Relaxed surfaces of GeSn4O5 (P4/n)

Miller indices refer to the conventional cell with roughly a = 8.4 Å, c = 4.9 Å. A slab's termination, or an adsorbate's site, needn't be the most stable one. Unless it was free, the lattice is the bulk crystal's, which may come from another functional.

A (001) slab (6 Ge, 30 O and 24 Sn atoms), relaxed in r2SCAN:
60
Lattice="8.3979 0 0 0 8.3979 0 0 0 26.3441" pbc="T T F"
Sn 7.964 1.232 7.129
Sn 4.633 2.967 7.129
Sn 1.232 4.633 7.129
Sn 2.967 7.964 7.129
Ge 6.298 6.298 7.349
O 1.274 0.463 8.297
O 3.736 1.274 8.297
O 6.298 2.099 8.306
O 0.463 2.925 8.297
O 2.925 3.736 8.297
O 5.47 4.661 8.321
O 7.936 5.47 8.321
O 2.099 6.298 8.306
O 4.661 7.127 8.321
O 7.127 7.936 8.321
Ge 2.099 2.099 9.255
Sn 5.433 0.429 9.485
Sn 7.164 3.77 9.485
Sn 3.77 5.433 9.485
Sn 0.429 7.164 9.485
Sn 7.973 1.239 12.003
Sn 4.624 2.96 12.003
Sn 1.239 4.624 12.003
Sn 2.96 7.973 12.003
Ge 6.298 6.298 12.216
O 1.271 0.465 13.174
O 3.734 1.271 13.174
O 6.298 2.099 13.172
O 0.465 2.928 13.174
O 2.928 3.734 13.174
O 5.47 4.664 13.17
O 7.932 5.47 13.17
O 2.099 6.298 13.172
O 4.664 7.126 13.17
O 7.126 7.932 13.17
Ge 2.099 2.099 14.128
Sn 5.438 0.425 14.341
Sn 7.159 3.774 14.341
Sn 3.774 5.438 14.341
Sn 0.425 7.159 14.341
Sn 7.969 1.234 16.86
Sn 4.628 2.965 16.86
Sn 1.234 4.628 16.86
Sn 2.965 7.969 16.86
Ge 6.298 6.298 17.089
O 1.271 0.462 18.024
O 3.737 1.271 18.024
O 6.298 2.099 18.038
O 0.462 2.928 18.024
O 2.928 3.737 18.024
O 5.473 4.662 18.047
O 7.935 5.473 18.047
O 2.099 6.298 18.038
O 4.662 7.124 18.047
O 7.124 7.935 18.047
Ge 2.099 2.099 18.995
Sn 5.431 0.434 19.215
Sn 7.166 3.765 19.215
Sn 3.765 5.431 19.215
Sn 0.434 7.166 19.215
